Relaxed surfaces of Be2PbSiP4 (I-4)

Miller indices refer to the conventional cell with roughly a = 5.3 Å, c = 10.6 Å. A slab's termination, or an adsorbate's site, needn't be the most stable one. Unless it was free, the lattice is the bulk crystal's, which may come from another functional.

A (001) slab (12 Be, 24 P, 6 Pb and 6 Si atoms), relaxed in r2SCAN with the first 20 atoms held:
48
Lattice="5.302 0 0 0 10.604 0 0 0 30.3743" pbc="T T F"
Pb 0 0 12.528
Be 2.651 2.651 12.528
Pb 0 5.302 12.528
Be 2.651 7.953 12.528
P 3.822 1.525 13.969
P 1.48 3.777 13.969
P 3.822 6.827 13.969
P 1.48 9.079 13.969
Si 2.651 0 15.187
Be 0 2.651 15.187
Si 2.651 5.302 15.187
Be 0 7.953 15.187
P 1.126 1.171 16.406
P 4.176 4.131 16.406
P 1.126 6.473 16.406
P 4.176 9.433 16.406
Be 0 0 17.846
Pb 2.651 2.651 17.846
Be 0 5.302 17.846
Pb 2.651 7.953 17.846
Pb 2.241 6.634 7.155
Be 0.055 10.564 8.283
P 3.949 1.371 8.421
P 0.743 4.621 8.618
P 1.428 9.094 8.556
P 4.405 6.139 8.859
Be 2.733 0.024 9.766
Si 5.166 2.67 9.78
Si 0.083 7.912 9.939
Be 2.567 5.296 9.973
P 1.488 1.511 10.99
P 3.717 3.816 11.108
P 3.8 9.122 11.051
P 1.574 6.78 11.18
P 1.134 4.212 19.211
P 4.189 1.126 19.319
P 4.117 6.438 19.286
P 1.208 9.459 19.364
Be 2.562 5.346 20.419
Be 2.977 10.267 20.402
Si 0.007 2.757 20.535
Si 5.263 7.928 20.587
P 3.478 3.757 21.585
P 1.268 6.492 21.779
P 4.094 9.277 21.938
P 1.713 2.42 22.142
Be 2.673 7.891 22.1
Pb 0.22 4.43 23.45

A (100) slab (8 Be, 16 P, 4 Pb and 4 Si atoms), relaxed in r2SCAN:
32
Lattice="5.302 0 0 0 10.6362 0 0 0 25.4234" pbc="T T F"
P 1.941 1.988 7.32
P 3.656 3.486 7.521
Pb 3.168 10.411 8.381
Si 0.124 2.597 8.785
Be 2.95 4.915 8.914
Be 4.978 8.348 9.396
P 3.707 6.749 9.819
P 1.48 3.933 9.987
P 1.299 9.384 10.124
P 4.186 1.364 10.245
Be 2.721 2.631 11.346
Be 0.047 0.008 11.387
Pb 5.274 5.355 11.447
Si 2.571 8.005 11.391
P 1.209 1.482 12.483
P 4.202 9.165 12.535
P 3.751 3.847 12.888
P 1.442 6.8 12.941
Pb 2.679 0.036 13.977
Si 0.08 2.687 14.032
Be 2.604 5.326 14.036
Be 5.232 7.949 14.077
P 3.767 6.682 15.178
P 1.352 4.066 15.299
P 1.171 9.252 15.436
P 4.246 1.431 15.605
Be 2.975 3.03 16.027
Be 5.003 10.234 16.509
Si 2.527 7.915 16.638
Pb 4.785 5.093 17.043
P 4.297 8.804 17.903
P 0.71 7.306 18.104

A (001) slab (6 Be, 12 P, 3 Pb and 3 Si atoms), relaxed in r2SCAN with the first 8 atoms held:
24
Lattice="5.302 0 0 0 5.302 0 0 0 28.9336" pbc="T T F"
P 1.525 1.48 12.528
P 3.777 3.822 12.528
Be 2.651 0 13.746
Si 0 2.651 13.746
P 4.131 1.126 14.965
P 1.171 4.176 14.965
Be 0 0 16.406
Pb 2.651 2.651 16.406
P 0.724 0.804 7.384
P 4.578 4.497 7.384
Si 2.651 0 8.421
Be 0 2.651 8.421
P 3.741 1.607 9.638
P 1.561 3.695 9.638
Pb 0 0 11.017
Be 2.651 2.651 11.139
P 4.176 4.104 17.834
P 1.149 1.186 17.873
Be 5.29 2.675 19.082
Si 2.678 5.269 19.065
P 3.933 1.373 20.335
P 1.298 3.985 20.323
Be 2.311 2.384 20.99
Pb 0.504 0.555 22.055

A (103) slab (8 Be, 16 P, 4 Pb and 4 Si atoms), relaxed in r2SCAN with the first 13 atoms held:
32
Lattice="5.302 0 0 -2.651 9.5673 0 0 0 25.6622" pbc="T T F"
P 1.48 6.897 10.729
Si 2.651 8.842 10.894
P 3.777 0.925 11.256
Pb 0 2.956 11.631
P 3.822 5.025 11.981
Be 0 6.638 12.368
P -1.126 8.545 12.558
Be 2.651 0.752 13.104
P 1.48 2.489 13.676
Si 2.651 4.434 13.841
P 1.126 6.085 14.203
Pb 2.651 8.116 14.578
P 3.822 0.617 14.928
P 3.807 1.905 7.524
Be -0.073 0.654 8.116
Pb 0.488 7.33 8.224
P -1.445 5.463 8.277
Si -0.416 3.587 8.394
P -1.303 9.253 9.131
Be 2.617 1.476 9.415
P 1.509 3.392 9.567
Be 2.671 5.201 10.122
Be -0.082 2.276 15.257
P 3.958 4.115 15.702
Be 0.043 5.764 15.983
Si 2.808 0.28 16.887
P 0.906 1.606 17.098
P -0.854 7.795 17.144
Be 2.421 7.998 17.825
P 0.831 6.541 17.874
Pb 2.312 3.913 17.956
P 4.635 0.483 18.31

A (101) slab (12 Be, 24 P, 6 Pb and 6 Si atoms), relaxed in r2SCAN with the first 20 atoms held:
48
Lattice="6.5068 0 0 -2.1865 9.684 0 0 0 28.6554" pbc="T T F"
Be 1.093 2.415 11.955
Be 3.253 7.257 11.955
P 0.242 4.416 12.419
P 2.402 9.258 12.419
Pb 4.347 3.867 13.141
Pb 0 8.709 13.141
P 1.027 1.212 13.823
P 3.188 6.054 13.823
Si 5.44 0.476 14.328
Si 1.093 5.318 14.328
P 4.3 2.267 15.149
P -0.047 7.109 15.149
Be 2.186 1.927 15.514
Be 4.347 6.769 15.514
P 0.99 3.694 15.919
P 3.151 8.536 15.919
Be 5.44 3.379 16.7
Be 1.093 8.221 16.7
P 2.428 0.537 17.164
P 4.588 5.379 17.164
P 2.475 3.665 7.677
Pb 2.003 7.333 7.833
Pb -0.195 3.004 7.949
P -1.549 7.25 8.038
Be 2.82 1.83 8.453
P 1.043 9.629 9.111
P 5.244 5.347 9.186
Si -1.066 8.975 9.626
Si 3.142 4.481 9.659
P -0.019 1.258 10.175
P 2.064 6.315 10.347
Be 4.395 0.923 10.708
Be 0.038 5.852 10.846
P 3.165 2.738 11.155
P -1.219 7.518 11.321
Pb 0.011 0.041 17.867
Pb 2.202 4.787 17.938
P 5.341 2.222 18.574
P 1.015 7.005 18.573
Si 3.245 1.452 19.123
Si -1.066 6.178 19.092
Be 0.053 3.295 19.948
P 4.277 7.987 19.9
P 2.202 3.243 20.008
Be 2.104 8.136 19.986
Be -0.544 8.944 20.569
P 5.272 4.705 20.723
P 3.418 0.122 20.93

A (114) slab (10 Be, 20 P, 5 Pb and 5 Si atoms), relaxed in r2SCAN with the first 16 atoms held:
40
Lattice="7.4982 0 0 3.7491 9.1926 0 0 0 24.2343" pbc="T T F"
P 5.874 5.275 10.445
P 9.122 5.327 10.408
Si 1.875 3.067 10.518
Be 5.624 3.067 10.518
P 3.781 8.701 11.548
Pb 3.749 6.135 11.602
Be 7.498 6.135 11.602
P 7.466 8.293 11.838
P 2.125 2.217 12.614
P 5.373 2.269 12.577
Be 1.875 0.009 12.686
Si 5.624 0.009 12.686
P 7.53 5.643 13.717
Be 3.749 3.077 13.771
Pb 7.498 3.077 13.771
P 3.717 5.235 14.006
Pb 6.869 3.248 6.893
P 4.079 5.125 6.914
P 7.68 5.773 7.129
Be 3.813 3.605 8.09
Si 5.735 5.938 8.233
P 4.957 8.137 8.161
Be 9.581 5.789 8.252
P 10.444 7.822 8.421
Pb 7.66 8.832 9.148
P 7.466 2.341 9.479
Be 7.512 0.252 9.603
P 3.772 2.315 9.585
Be 9.344 6.214 14.805
P 5.578 8.425 14.775
P 9.498 8.408 14.805
Si 5.661 6.169 14.858
Be 0.051 0.044 15.459
P 3.73 2.551 15.979
P 7.421 2.03 16.281
Be 5.7 3.348 16.519
Si 1.717 3.36 16.489
Pb 7.513 9.024 16.575
P 8.574 5.406 16.815
P 6.322 5.33 16.894

A (105) slab (24 Be, 48 P, 12 Pb and 12 Si atoms), relaxed in r2SCAN with the first 38 atoms held:
96
Lattice="10.604 0 0 -2.651 14.2821 0 0 0 26.421" pbc="T T F"
Pb 0 1.98 11.228
Pb 5.302 1.98 11.228
P 1.48 6.022 11.159
P 6.782 6.022 11.159
P -1.126 12.179 11.314
P 4.176 12.179 11.314
Si 2.651 7.891 11.721
Si 7.953 7.891 11.721
P 3.822 3.932 11.997
P 9.124 3.932 11.997
Be 0 13.802 12.215
Be 5.302 13.802 12.215
P 1.126 9.432 12.416
P 6.428 9.432 12.416
Be 0 5.431 12.708
Be 5.302 5.431 12.708
P 1.48 1.101 13.133
P 6.782 1.101 13.133
Pb 2.651 11.342 13.202
Pb 7.953 11.342 13.202
P -1.126 7.258 13.288
P 4.176 7.258 13.288
Si 2.651 2.97 13.696
Si 7.953 2.97 13.696
P 1.171 13.294 13.971
P 6.473 13.294 13.971
Be 0 8.881 14.189
Be 5.302 8.881 14.189
P 1.126 4.511 14.39
P 6.428 4.511 14.39
Be 0 0.51 14.683
Be 5.302 0.51 14.683
P -1.171 10.463 15.107
P 4.131 10.463 15.107
Pb 2.651 6.421 15.176
Pb 7.953 6.421 15.176
P 4.176 2.337 15.262
P 9.478 2.337 15.262
Pb -1.109 11.808 6.963
P 9.896 1.165 7.385
P 4.567 1.153 7.453
P 3.557 14.096 8.068
P -1.624 14.237 8.157
Si -0.115 3.081 8.294
Si 5.187 3.073 8.308
P 3.948 4.85 8.382
P 9.259 4.87 8.387
P 7.055 11.404 8.372
Be 8.039 0.911 8.784
Be 2.788 1.032 8.831
Pb 0.435 6.877 8.8
Pb 5.738 6.867 8.8
P 1.113 11.222 8.948
Be 2.387 9.692 9.091
Be 7.997 9.888 9.205
P 7.086 2.811 9.393
P 1.774 2.88 9.401
Si 2.565 12.864 9.711
Si 7.979 12.927 9.735
P 3.891 8.667 9.988
P -1.319 8.643 10.071
Be 8.058 4.525 10.243
Be 2.758 4.554 10.259
P 9.047 0.047 10.501
P 3.747 0.071 10.526
Be -0.003 10.36 10.72
Be 5.014 10.218 10.963
Si -0.014 12.326 15.685
Si 5.348 12.309 15.717
P 1.198 8.441 15.831
P 6.495 8.449 15.88
Be 5.397 3.863 16.051
Be 0.052 3.912 16.182
P -1.337 14.048 16.347
P 3.921 14.013 16.351
Be 2.646 9.854 16.64
Be 7.871 9.977 16.618
P 9.528 5.517 17.096
Be 7.907 12.805 17.139
P 1.221 11.437 17.43
Be 2.64 12.848 17.376
Pb 7.938 1.876 17.463
P 4.478 5.662 17.53
Si 0.035 7.461 17.478
P 6.466 11.512 17.494
Pb 3.101 1.491 17.669
P 1.537 3.651 17.684
Si 5.45 7.733 17.759
P 6.065 4.188 18.073
Be 7.683 5.635 18.151
P 8.889 8.796 18.212
Be 2.5 5.417 18.297
P 3.509 8.849 18.391
P 1.862 7.393 18.984
P 7.306 7.478 19.146
Pb 0.397 9.862 19.709

A (123) slab (24 Be, 48 P, 12 Pb and 12 Si atoms), relaxed in r2SCAN with the first 34 atoms held:
96
Lattice="6.5068 0 0 2.1865 23.3143 0 0 0 26.2458" pbc="T T F"
Pb 6.533 9.651 11.152
Pb 4.373 21.308 11.152
P 3.382 0.255 11.369
P 1.222 11.912 11.369
Si 3.28 7.842 11.645
Si 7.626 19.499 11.645
P 4.131 9.92 12.018
P 8.478 21.577 12.018
Be 6.533 6.034 12.137
Be 4.373 17.691 12.137
P 1.185 7.826 12.537
P 5.532 19.483 12.537
Be 3.28 4.225 12.63
P 4.42 6.133 12.626
Be 7.626 15.882 12.63
P 2.26 17.791 12.626
Pb 6.533 2.416 13.123
Pb 4.373 14.074 13.123
P 1.222 4.678 13.34
P 5.569 16.335 13.34
Si 3.28 0.608 13.616
Si 7.626 12.265 13.616
P 4.131 2.686 13.989
P 1.971 14.343 13.989
Be 4.373 10.456 14.108
Be 2.213 22.113 14.108
P 1.185 0.591 14.508
P 5.532 12.248 14.508
Be 1.12 8.648 14.601
P 2.26 10.556 14.597
Be 5.466 20.305 14.601
P 6.606 22.213 14.597
Pb 4.373 6.839 15.094
Pb 2.213 18.496 15.094
Pb 4.365 1.006 6.739
P 6.438 2.615 7.592
P 3.624 13.257 7.711
P 5.861 12.949 7.87
P 1.647 1.183 8.099
Si 5.4 10.878 8.211
Si 3.079 22.427 8.253
Pb 2.253 5.166 8.519
P 6.577 9.002 8.484
Pb 6.586 16.637 8.493
P 4.308 20.544 8.532
P 7.419 22.467 8.526
Be 2.176 9.285 8.614
P 3.266 11.124 8.589
Be 6.473 20.627 8.661
Be 3.162 18.711 9.134
Be 5.402 7.244 9.154
P 3.315 7.627 9.385
P 7.586 19.021 9.434
Si 5.58 3.405 9.675
Si 3.255 14.835 9.691
P 4.223 16.945 9.821
P 6.458 5.512 9.933
Be 2.25 1.703 10.239
Be 6.531 13.307 10.219
P 3.403 3.524 10.399
P 7.656 15.107 10.447
P 6.646 1.717 10.724
Be 7.623 23.175 10.723
Be 3.288 11.518 10.8
P 4.477 13.32 10.779
P 5.582 9.105 15.309
P 3.417 20.753 15.28
Si 1.195 4.946 15.59
Si 5.51 16.579 15.615
P 1.957 7.069 15.919
P 6.298 18.703 15.922
Be 4.268 3.272 16.22
Be 2.149 14.801 16.18
Be 5.48 13.072 16.424
Be 1.148 1.454 16.537
P 5.602 4.999 16.472
P 3.403 16.623 16.465
P 5.545 1.715 16.718
P 2.219 3.37 16.716
P 6.574 14.982 16.782
Pb 2.237 11.254 17.22
P 3.485 13.484 17.2
Pb 6.41 22.878 17.234
Si 3.246 21.165 17.537
Si 5.411 9.478 17.589
Be 6.074 6.472 17.834
Be 1.925 8.014 17.82
Be 3.877 18.131 17.78
Be 6.244 19.677 17.806
P 6.248 11.595 17.858
P 3.986 23.252 17.99
P 3.384 9.366 18.549
P 7.715 21.043 18.492
P 6.59 8.076 18.893
P 4.388 19.724 18.852
Pb 5.342 13.951 19.139

A (112) slab (8 Be, 16 P, 4 Pb and 4 Si atoms), relaxed in r2SCAN with the first 16 atoms held:
32
Lattice="6.5068 0 0 0 7.4982 0 0 0 24.5193" pbc="T T F"
P 2.402 3.717 10.274
P 5.348 5.874 10.325
P 5.311 1.624 10.377
P 2.113 0.032 10.684
Be 0 0 11.181
Be 3.253 1.875 11.181
Pb 0 3.749 11.181
Si 3.253 5.624 11.181
P 0.242 7.466 13.338
P 3.188 2.125 13.389
P 3.151 5.373 13.441
P 6.46 3.781 13.748
Pb 4.347 0 14.245
Si 1.093 1.875 14.245
Be 4.347 3.749 14.245
Be 1.093 5.624 14.245
P 0.27 2.029 7.042
P 4.028 7.496 7.202
P 0.256 5.339 7.407
Be 1.429 3.669 7.546
Pb 1.58 7.46 7.975
Si 4.856 1.838 8.184
P 3.445 3.781 8.23
Be 4.816 5.683 8.199
P 1.066 1.666 16.494
P 4.454 3.646 16.491
P 1.098 5.626 16.474
Be 5.477 1.766 16.799
Be 2.139 7.387 16.819
P 4.292 7.443 16.961
Si 5.484 5.54 17.072
Pb 2.173 3.657 17.971

A (213) slab (24 Be, 48 P, 12 Pb and 12 Si atoms), relaxed in r2SCAN with the first 38 atoms held:
96
Lattice="11.8556 0 0 -2.3711 12.7957 0 0 0 26.6362" pbc="T T F"
Be 0 0 11.05
Be -1.186 6.398 11.05
P 3.013 4.733 11.152
P 1.827 11.131 11.152
Be 1.186 3.528 11.542
Be 0 9.926 11.542
P 5.583 2.213 11.768
P 4.397 8.611 11.768
Pb 3.557 0.659 12.035
Pb 2.371 7.057 12.035
Si 4.742 4.188 12.528
P 6.472 5.668 12.549
Si 3.557 10.585 12.528
P 5.286 12.065 12.549
P 8.644 2.818 12.672
P 7.458 9.216 12.672
Be 7.113 1.318 13.021
Be 5.928 7.716 13.021
P 10.126 6.051 13.123
P 8.94 12.449 13.123
Be 8.299 4.847 13.513
Be 7.113 11.244 13.513
P 0.84 3.531 13.738
P -0.345 9.929 13.738
Pb 10.67 1.977 14.006
Pb 9.485 8.375 14.006
P 2.915 0.588 14.52
Si 0 5.506 14.499
P 1.73 6.986 14.52
Si -1.186 11.904 14.499
P 3.902 4.136 14.643
P 2.716 10.534 14.643
Be 2.371 2.636 14.992
Be 1.186 9.034 14.992
P 6.569 0.972 15.094
P 5.384 7.369 15.094
Be 3.557 6.165 15.484
Be 2.371 12.563 15.484
P -0.331 8.692 7.155
P 0.409 12.65 7.531
P 3.24 3.434 7.801
Pb 0.669 4.515 7.809
Pb -1.782 11.062 7.778
P 2.358 6.823 8.194
P 4.428 7.061 8.346
Be 10.193 7.896 8.416
Be 2.252 12.124 8.355
P 6.288 0.525 8.611
Si 2.562 1.61 8.736
Si 1.076 8.579 8.85
P 7.976 3.471 9.06
Be 3.469 5.048 9.131
P 6.584 9.865 9.112
P 2.643 10.233 9.244
Be 4.62 8.981 9.632
P 10.373 0.985 9.782
Be 6.433 2.216 9.781
Pb 6.795 5.696 9.878
P 8.96 7.314 9.931
Pb 5.912 12.251 9.89
P -0.487 4.41 10.434
Si 9.593 2.949 10.544
P -1.811 10.764 10.498
Si 8.253 9.378 10.57
P 1.507 1.539 10.724
P 0.274 7.956 10.846
P 6.836 11.273 15.578
P 7.905 4.928 15.701
Pb 4.804 9.718 15.932
Pb 5.947 3.304 16.006
Si 8.336 0.343 16.482
Be 9.561 4.015 16.548
P 9.994 1.935 16.603
P -0.747 5.426 16.63
Si 7.088 6.881 16.584
P 8.799 8.384 16.553
P -1.939 11.83 16.629
Be -1.183 7.477 16.934
Be 0.073 1.075 16.957
Be 8.254 10.481 16.96
P 1.717 2.441 17.147
P 0.435 8.875 17.14
P 3.002 6.088 17.65
P 1.937 12.598 17.66
Si 3.711 1.91 17.912
Si 2.335 8.14 17.889
Be 4.855 5.495 18.436
Be 3.689 11.717 18.417
P 3.826 9.591 18.532
P 5.219 3.334 18.574
Pb 0.943 4.614 18.573
Pb -0.198 11.132 18.568
P 5.655 12.399 18.608
P 6.485 6.8 18.693
P 6.952 10.612 18.661
Be 5.81 8.818 18.767

A (110) slab (12 Be, 24 P, 6 Pb and 6 Si atoms), relaxed in r2SCAN with the first 24 atoms held:
48
Lattice="6.5068 0 0 2.1339 12.2568 0 0 0 25.7313" pbc="T T F"
Be 0 0 10.991
P 6.265 2.158 11.023
Pb 2.16 3.064 10.991
P 2.207 5.631 10.959
Be 4.32 6.128 10.991
P 4.079 8.286 11.023
Pb 6.48 9.193 10.991
P 6.527 11.759 10.959
P 5.479 5.272 12.615
P 3.293 11.401 12.615
Si 3.253 0 12.866
Be 5.414 3.064 12.866
Si 1.067 6.128 12.866
Be 3.227 9.193 12.866
P 3.356 2.26 13.116
P 7.676 8.389 13.116
Pb 0 0 14.74
P 6.554 2.567 14.708
Be 2.16 3.064 14.74
Pb 4.32 6.128 14.74
P 4.367 8.695 14.708
Be 6.48 9.193 14.74
P 1.918 5.222 14.772
P 6.239 11.35 14.772
Pb 3.179 11.578 6.541
P 4.453 9.234 7.216
P 5.768 11.185 7.314
Be 6.504 9.323 7.632
P 3.316 2.228 8.772
P 7.781 8.25 8.836
P 5.351 5.405 9.061
Si 3.296 9.334 9.184
Be 5.316 12.25 9.213
P 3.203 11.567 9.304
Si 5.104 3.292 9.502
Be 7.282 6.217 9.506
Be 7.272 6.288 16.223
Si 2.876 9.285 16.231
P 3.202 2.325 16.426
Be 3.357 0.14 16.538
Si 5.323 3.081 16.529
P 7.466 8.421 16.675
P 3.466 11.339 16.904
P 5.472 5.321 16.96
Be 8.524 12.213 18.087
P 4.42 0.079 18.465
P 5.838 1.958 18.472
Pb 3.192 2.397 19.18
